Relaxed structures: Im-3m Ta(100) on R-3 MgPSe3(0001)

10 cells of Ta(100) on 3 of MgPSe3(0001), with [010] along [1-210]; the film is strained by +0.8% and −3.0% in the plane and +1.7% along its normal. The learned potential PET-MAD placed the film on the substrate, for up to three pairs of terminations. DFT then relaxed up to 6 Å on each side of the interface, with the rest of the substrate held and the rest of the film rigid, and the same atoms of each slab alone.

The interface (Mg18P18Se54Ta70), relaxed in r2SCAN+rVV10:
160
Lattice="6.3918 0 0 -3.1959 16.6064 0 0 0 43.2" pbc="T T F"
Se 4.251 0.018 7.199
Se 1.085 1.837 7.198
Se 4.244 3.675 7.199
Se 1.055 5.553 7.199
Se 4.281 7.373 7.198
Se 1.048 9.21 7.199
Se 4.251 11.089 7.199
Se 1.085 12.908 7.198
Se -2.148 14.746 7.199
P 3.195 1.844 7.801
P -0.001 7.38 7.801
P 3.195 12.915 7.801
Mg 6.388 0.001 8.922
Mg -0.004 3.691 8.905
Mg 3.192 5.537 8.922
Mg 3.192 9.227 8.905
Mg -0.004 11.072 8.922
Mg -0.004 14.762 8.905
P 3.195 1.847 10.014
P -0.001 7.382 10.014
P 3.195 12.918 10.014
Se 2.148 0.017 10.62
Se 5.304 1.856 10.623
Se 2.131 3.669 10.619
Se -1.048 5.552 10.62
Se 2.108 7.391 10.623
Se -1.065 9.204 10.619
Se 2.148 11.088 10.62
Se -1.088 12.927 10.623
Se 2.131 14.739 10.619
Se 1.035 1.837 13.907
Se 4.269 3.72 13.907
Se 1.087 5.513 13.907
Se 4.231 7.373 13.907
Se 1.073 9.256 13.907
Se -2.109 11.049 13.907
Se 1.035 12.908 13.907
Se -2.122 14.791 13.907
Se 1.087 16.584 13.907
P 0 0 14.511
P 3.196 5.535 14.511
P 0 11.071 14.511
Mg 3.196 1.845 15.594
Mg 0 3.69 15.643
Mg 0 7.381 15.594
Mg 3.196 9.226 15.643
Mg 3.196 12.916 15.594
Mg 0 14.761 15.643
P 0 0 16.726
P 3.196 5.535 16.726
P 0 11.071 16.726
Se 2.109 0.022 17.33
Se 5.318 1.815 17.33
Se 2.161 3.698 17.33
Se 5.305 5.558 17.33
Se 2.122 7.351 17.33
Se -1.035 9.234 17.33
Se 2.109 11.093 17.33
Se -1.073 12.886 17.33
Se 2.161 14.769 17.33
Se 4.13 10.954 20.124
Se 1.136 9.358 20.408
Se 0.932 13.163 20.538
Se 4.053 7.528 20.668
Se -1.901 15.082 20.793
Se 1.059 2.015 21.03
Se 1.277 5.437 21.026
Se 1.171 16.564 20.991
Se 4.564 3.877 21.296
P 3.131 9.459 21.508
Mg 3.264 12.943 21.481
Mg -0.018 7.549 21.672
Mg -0.236 11.137 21.677
P 0.059 14.746 21.914
Mg 3.297 1.879 22.18
P 0.262 3.781 22.207
Mg 0.087 0.048 22.364
Mg 3.39 5.827 22.475
Se -1.612 12.499 23.448
Se -0.734 9.204 24.002
Se 1.265 11.568 23.961
Se -0.623 6.452 24.069
Se 2.741 1.238 24.835
Se 5.939 1.212 24.863
Se 2.682 4.58 24.901
Se 2.612 7.889 24.935
Se 2.753 14.549 24.914
P -0.515 4.429 25.309
P 2.968 11.154 25.344
P -0.37 14.551 25.275
Ta 0.953 9.675 25.986
Ta -1.959 12.877 26.133
Ta 1.13 2.874 26.208
Ta 4.29 2.886 26.245
Ta 1.023 6.239 26.229
Ta 4.368 9.439 26.22
Ta 1.184 12.857 26.23
Ta -2.015 16.166 26.185
Ta 1.157 16.201 26.242
Ta 4.295 6.249 26.27
Ta 2.722 1.232 27.921
Ta 5.928 1.234 27.916
Ta 2.69 4.569 27.91
Ta -0.494 7.9 27.905
Ta 2.653 7.896 27.887
Ta -0.477 11.202 27.901
Ta 2.705 11.186 27.944
Ta 2.758 14.525 27.913
Ta -0.501 4.577 27.96
Ta -0.454 14.516 27.963
Ta 1.12 2.902 29.544
Ta 4.304 2.903 29.542
Ta 1.11 6.22 29.548
Ta 4.295 9.534 29.55
Ta -2.072 16.189 29.547
Ta 1.134 16.192 29.547
Ta 4.29 6.218 29.556
Ta 1.114 9.551 29.562
Ta -2.07 12.864 29.563
Ta 1.133 12.868 29.555
Ta 2.712 1.241 31.221
Ta 5.908 1.241 31.221
Ta -0.484 4.562 31.221
Ta 2.712 4.562 31.221
Ta -0.484 7.884 31.221
Ta 2.712 7.884 31.221
Ta -0.484 11.205 31.221
Ta 2.712 11.205 31.221
Ta -0.484 14.526 31.221
Ta 2.712 14.526 31.221
Ta 1.112 2.9 32.92
Ta 4.308 2.9 32.92
Ta 1.112 6.221 32.92
Ta 4.308 6.221 32.92
Ta 1.112 9.543 32.92
Ta 4.308 9.543 32.92
Ta -2.084 12.864 32.92
Ta 1.112 12.864 32.92
Ta -2.084 16.185 32.92
Ta 1.112 16.185 32.92
Ta 2.708 1.239 34.603
Ta 5.904 1.239 34.603
Ta -0.488 4.561 34.603
Ta 2.708 4.561 34.603
Ta -0.488 7.882 34.603
Ta 2.708 7.882 34.603
Ta -0.488 11.203 34.603
Ta 2.708 11.203 34.603
Ta -0.488 14.524 34.603
Ta 2.708 14.524 34.603
Ta 1.109 2.902 36.079
Ta 4.305 2.902 36.079
Ta 1.109 6.223 36.079
Ta 4.305 6.223 36.079
Ta 1.109 9.544 36.079
Ta 4.305 9.544 36.079
Ta -2.087 12.866 36.079
Ta 1.109 12.866 36.079
Ta -2.087 16.187 36.079
Ta 1.109 16.187 36.079

The strained slab of Im-3m Ta(100) alone (Ta70), relaxed in r2SCAN+rVV10:
70
Lattice="6.3918 0 0 -3.1959 16.6064 0 0 0 23.04" pbc="T T F"
Ta 1.128 2.899 6.663
Ta 4.324 2.899 6.663
Ta 1.128 6.22 6.663
Ta 4.324 6.22 6.663
Ta 1.128 9.541 6.663
Ta 4.324 9.541 6.663
Ta -2.068 12.863 6.663
Ta 1.128 12.863 6.663
Ta -2.068 16.184 6.663
Ta 1.128 16.184 6.663
Ta 2.726 1.238 8.15
Ta 5.922 1.238 8.15
Ta -0.47 4.559 8.15
Ta 2.726 4.559 8.15
Ta -0.47 7.88 8.15
Ta 2.726 7.88 8.15
Ta -0.47 11.202 8.15
Ta 2.726 11.202 8.15
Ta -0.47 14.523 8.15
Ta 2.726 14.523 8.15
Ta 1.129 2.898 9.81
Ta 4.325 2.898 9.81
Ta 1.129 6.219 9.81
Ta 4.325 6.219 9.81
Ta 1.129 9.541 9.81
Ta 4.325 9.541 9.81
Ta -2.067 12.862 9.81
Ta 1.129 12.862 9.81
Ta -2.067 16.183 9.81
Ta 1.129 16.183 9.81
Ta 2.727 1.237 11.517
Ta 5.923 1.237 11.517
Ta -0.469 4.559 11.517
Ta 2.727 4.559 11.517
Ta -0.469 7.88 11.517
Ta 2.727 7.88 11.517
Ta -0.469 11.201 11.517
Ta 2.727 11.201 11.517
Ta -0.469 14.522 11.517
Ta 2.727 14.522 11.517
Ta 1.127 2.896 13.215
Ta 4.323 2.896 13.215
Ta 1.127 6.217 13.215
Ta 4.323 6.217 13.215
Ta 1.127 9.539 13.215
Ta 4.323 9.539 13.215
Ta -2.069 12.86 13.215
Ta 1.127 12.86 13.215
Ta -2.069 16.181 13.215
Ta 1.127 16.181 13.215
Ta 2.724 1.235 14.899
Ta 5.919 1.235 14.899
Ta -0.472 4.557 14.899
Ta 2.724 4.557 14.899
Ta -0.472 7.878 14.899
Ta 2.723 7.878 14.899
Ta -0.472 11.199 14.899
Ta 2.724 11.199 14.899
Ta -0.472 14.521 14.899
Ta 2.723 14.521 14.899
Ta 1.124 2.898 16.375
Ta 4.32 2.898 16.375
Ta 1.124 6.219 16.375
Ta 4.32 6.219 16.375
Ta 1.124 9.54 16.375
Ta 4.32 9.54 16.375
Ta -2.072 12.862 16.375
Ta 1.124 12.862 16.375
Ta -2.072 16.183 16.375
Ta 1.124 16.183 16.375
